Relaxed structures: Ac2S2Te

In Ac2S2Te, a fraction x of the S atoms was replaced by Se. Every composition used one cell of 10 atoms with 4 of these sites, and the atoms and the lattice relaxed.

Ac4SeS3Te2 (Cm), relaxed in PBEsol:
{"group": "Cm", "cell": {"a": 17.911, "b": 4.884, "c": 8.475, "beta": 118.21}, "sites": [["Ac", "2a", 0.1297, 0.5, 0.9611], ["Ac", "2a", 0.1314, 0, 0.4665], ["Ac", "2a", 0.3681, 0.5, 0.5424], ["Ac", "2a", 0.3701, 0, 0.0288], ["S", "2a", 0.1797, 0.5, 0.3465], ["S", "2a", 0.1815, 0, 0.8475], ["S", "2a", 0.318, 0, 0.6507], ["Se", "2a", 0.3209, 0.5, 0.1556], ["Te", "2a", 0.0008, 0, 0.9994], ["Te", "2a", 0.4998, 0, 0.5015]]}

Ac4SeS3Te2 (Cm), relaxed in r2SCAN:
{"group": "Cm", "cell": {"a": 18.305, "b": 4.939, "c": 8.571, "beta": 117.88}, "sites": [["Ac", "2a", 0.1307, 0.5, 0.9717], ["Ac", "2a", 0.1326, 0, 0.4587], ["Ac", "2a", 0.3676, 0.5, 0.5325], ["Ac", "2a", 0.3696, 0, 0.038], ["S", "2a", 0.1824, 0.5, 0.3496], ["S", "2a", 0.318, 0.5, 0.1522], ["S", "2a", 0.3194, 0, 0.6523], ["Se", "2a", 0.1803, 0, 0.8458], ["Te", "2a", 0.4995, 0.5, 0.0009], ["Te", "2a", 0.4999, 0, 0.4981]]}

Ac2SeSTe (P3m1), relaxed in HSE06:
{"group": "P3m1", "cell": {"a": 4.972, "c": 8.066}, "sites": [["Ac", "1a", 0, 0, 0.26], ["Ac", "1c", "2/3", "1/3", 0.7398], ["S", "1c", "2/3", "1/3", 0.361], ["Se", "1a", 0, 0, 0.6384], ["Te", "1b", "1/3", "2/3", 0.0008]]}

Ac2SeSTe (P3m1), relaxed in PBEsol:
{"group": "P3m1", "cell": {"a": 4.93, "c": 7.903}, "sites": [["Ac", "1a", 0, 0, 0.742], ["Ac", "1c", "2/3", "1/3", 0.2586], ["S", "1c", "2/3", "1/3", 0.64], ["Se", "1a", 0, 0, 0.3603], ["Te", "1b", "1/3", "2/3", 0.9992]]}

Ac2SeSTe (P3m1), relaxed in r2SCAN:
{"group": "P3m1", "cell": {"a": 4.982, "c": 8.117}, "sites": [["Ac", "1a", 0, 0, 0.2602], ["Ac", "1b", "1/3", "2/3", 0.7398], ["S", "1a", 0, 0, 0.6386], ["Se", "1b", "1/3", "2/3", 0.3624], ["Te", "1c", "2/3", "1/3", 0.999]]}

Ac4Se3STe2 (Cm), relaxed in r2SCAN:
{"group": "Cm", "cell": {"a": 18.443, "b": 5.016, "c": 8.705, "beta": 118.12}, "sites": [["Ac", "2a", 0.1281, 0.5, 0.9692], ["Ac", "2a", 0.1301, 0, 0.4562], ["Ac", "2a", 0.3701, 0.5, 0.5348], ["Ac", "2a", 0.3721, 0, 0.0407], ["S", "2a", 0.1813, 0.5, 0.3482], ["Se", "2a", 0.1792, 0, 0.845], ["Se", "2a", 0.3184, 0.5, 0.152], ["Se", "2a", 0.3203, 0, 0.6538], ["Te", "2a", 0, 0, 0.0019], ["Te", "2a", 0.0003, 0.5, 0.4982]]}

Ac2Se2Te (P-3m1), relaxed in HSE06:
{"group": "P-3m1", "cell": {"a": 5.051, "c": 8.097}, "sites": [["Ac", "2d", "1/3", "2/3", 0.255], ["Se", "2d", "1/3", "2/3", 0.6404], ["Te", "1a", 0, 0, 0]]}

Ac2Se2Te (P-3m1), relaxed in PBEsol:
{"group": "P-3m1", "cell": {"a": 5.011, "c": 7.91}, "sites": [["Ac", "2d", "1/3", "2/3", 0.7473], ["Se", "2d", "1/3", "2/3", 0.3579], ["Te", "1a", 0, 0, 0]]}

Ac2Se2Te (P-3m1), relaxed in r2SCAN:
{"group": "P-3m1", "cell": {"a": 5.058, "c": 8.152}, "sites": [["Ac", "2d", "1/3", "2/3", 0.2552], ["Se", "2d", "1/3", "2/3", 0.6398], ["Te", "1a", 0, 0, 0]]}
